Relaxed structures from a DFT study of an adlayer of MeCp on Ru(0001)

They can include metastable forms and reference structures, such as a clean host or a free molecule. Learned potentials proposed many of the starting structures, and made any amorphous part.

A slab (C42H49Ru100), relaxed in rev-vdW-DF2 with the first 50 atoms held:
191
Lattice="13.5531 0 0 -6.7765 11.7373 0 0 0 25" pbc="T T F"
Ru 0 1.565 6
Ru 2.711 1.565 6
Ru 5.421 1.565 6
Ru 8.132 1.565 6
Ru 10.842 1.565 6
Ru -1.355 3.912 6
Ru 1.355 3.912 6
Ru 4.066 3.912 6
Ru 6.777 3.912 6
Ru 9.487 3.912 6
Ru -2.711 6.26 6
Ru 0 6.26 6
Ru 2.711 6.26 6
Ru 5.421 6.26 6
Ru 8.132 6.26 6
Ru -4.066 8.607 6
Ru -1.355 8.607 6
Ru 1.355 8.607 6
Ru 4.066 8.607 6
Ru 6.776 8.607 6
Ru -5.421 10.955 6
Ru -2.711 10.955 6
Ru 0 10.955 6
Ru 2.711 10.955 6
Ru 5.421 10.955 6
Ru 1.355 0.782 8.138
Ru 4.066 0.782 8.138
Ru 6.777 0.782 8.138
Ru 9.487 0.782 8.138
Ru 12.198 0.782 8.138
Ru 0 3.13 8.138
Ru 2.711 3.13 8.138
Ru 5.421 3.13 8.138
Ru 8.132 3.13 8.138
Ru 10.843 3.13 8.138
Ru -1.355 5.477 8.138
Ru 1.355 5.477 8.138
Ru 4.066 5.477 8.138
Ru 6.777 5.477 8.138
Ru 9.487 5.477 8.138
Ru -2.711 7.825 8.138
Ru 0 7.825 8.138
Ru 2.711 7.825 8.138
Ru 5.421 7.825 8.138
Ru 8.132 7.825 8.138
Ru -4.066 10.172 8.138
Ru -1.355 10.172 8.138
Ru 1.355 10.172 8.138
Ru 4.066 10.172 8.138
Ru 6.777 10.172 8.138
Ru 4.061 8.625 10.24
Ru 6.789 8.604 10.242
Ru 8.145 1.549 10.272
Ru -0.007 1.564 10.264
Ru 2.711 1.575 10.252
Ru 5.41 1.573 10.265
Ru 10.841 1.553 10.265
Ru -1.347 3.921 10.273
Ru 1.354 3.908 10.262
Ru 4.055 3.903 10.291
Ru 6.763 3.907 10.255
Ru 9.479 3.929 10.272
Ru -0.006 6.246 10.282
Ru -2.71 6.254 10.277
Ru 2.713 6.261 10.279
Ru 5.414 6.258 10.256
Ru 8.148 6.27 10.284
Ru -4.079 8.603 10.284
Ru -1.354 8.605 10.288
Ru 1.362 8.614 10.277
Ru -5.416 10.95 10.257
Ru -2.706 10.935 10.27
Ru -0.006 10.935 10.27
Ru 2.7 10.953 10.294
Ru 5.413 10.963 10.266
Ru 6.761 0.748 12.301
Ru 1.337 0.802 12.322
Ru 4.052 0.819 12.319
Ru 8.103 3.104 12.296
Ru 10.827 3.135 12.299
Ru 0.012 3.159 12.297
Ru 4.069 5.48 12.321
Ru 6.746 5.463 12.307
Ru -2.72 7.84 12.343
Ru 0.047 7.824 12.316
Ru 5.417 7.817 12.261
Ru -4.053 10.153 12.305
Ru 4.059 10.182 12.324
Ru 6.777 10.193 12.33
Ru 9.525 0.789 12.402
Ru 12.189 0.81 12.366
Ru 2.695 3.13 12.44
Ru 5.486 3.13 12.368
Ru -1.346 5.456 12.417
Ru 1.411 5.468 12.351
Ru 9.507 5.47 12.4
Ru 2.74 7.829 12.374
Ru -1.363 10.139 12.417
Ru 1.342 10.187 12.382
Ru 8.091 7.864 12.47
H 7.201 5.331 14.107
C -2.691 6.453 14.129
C 1.503 7.288 14.127
H 6.512 0.49 14.194
C 10.661 1.903 14.153
H 8.011 3.082 14.157
H 10.571 3.061 14.174
H -2.71 7.608 14.219
H 0.481 7.792 14.231
C 5.547 9.364 14.229
C -0.22 11.091 14.166
C 2.732 0.333 14.276
C 6.864 3.171 14.303
C 5.658 7.915 14.337
C 1.496 1.067 14.437
C 3.843 1.267 14.394
C 6.409 4.558 14.381
C 6.869 9.932 14.449
H 4.639 9.936 14.501
C 11.955 1.372 14.579
H -0.737 2.027 14.558
C 3.244 2.606 14.567
H 0.799 5.218 14.631
C 1.641 5.901 14.587
C 7.056 7.628 14.595
H -4.003 11.016 14.556
C 1.837 2.454 14.711
C 9.713 5.729 14.669
C -1.506 5.815 14.691
H 4.872 7.275 14.721
C 7.797 8.828 14.704
C -1.354 10.367 14.746
C 0.975 10.474 14.716
H 8.774 6.231 14.827
C 2.602 8.007 14.759
H 2.7 9.081 14.79
H 1.923 10.998 14.757
H 4.76 1.034 14.931
C 9.67 1.218 14.946
H -0.617 6.401 14.898
H -2.324 10.81 14.897
H 0.644 0.647 14.952
H 8.625 1.488 15.032
H 3.801 3.434 14.998
H 6.994 10.865 14.977
H 0.061 3.632 15.202
H 7.317 6.754 15.183
H -3.644 9.212 15.151
C 6.445 2.553 15.542
C 5.737 4.727 15.612
C 2.663 5.885 15.584
C -4.589 8.952 15.643
C 11.709 0.507 15.69
C 0.942 3.182 15.673
C 10.204 4.814 15.676
C -1.974 4.861 15.669
C -0.831 9.47 15.748
C 0.543 9.557 15.724
C 3.175 7.164 15.757
C 10.342 0.417 15.921
H 6.661 1.537 15.876
H 5.3 5.648 15.98
H 8.561 3.505 16.249
H 1.455 3.954 16.246
H 2.95 5.033 16.195
H -4.418 8.005 16.174
H 12.467 0.051 16.328
C 5.749 3.492 16.307
H 0.555 2.44 16.394
H -1.347 4.325 16.38
H -2.098 7.814 16.389
H 1.183 9.023 16.422
H -4.799 9.729 16.398
C 9.361 4.115 16.691
H 4.659 8.452 16.699
C -1.588 8.704 16.788
C 3.952 7.648 16.948
H 2.92 10.369 16.979
C 2.932 11.464 17.09
H 8.668 0.048 17.235
H 9.975 3.462 17.329
H 8.855 4.853 17.34
H -2.355 9.328 17.274
H 4.511 6.836 17.437
H 4.024 2.931 17.479
C 5.082 3.22 17.619
H -0.894 8.354 17.565
H 3.257 8.049 17.708
H 3.494 11.686 18.011
H 5.575 2.395 18.153
H 5.095 4.107 18.27
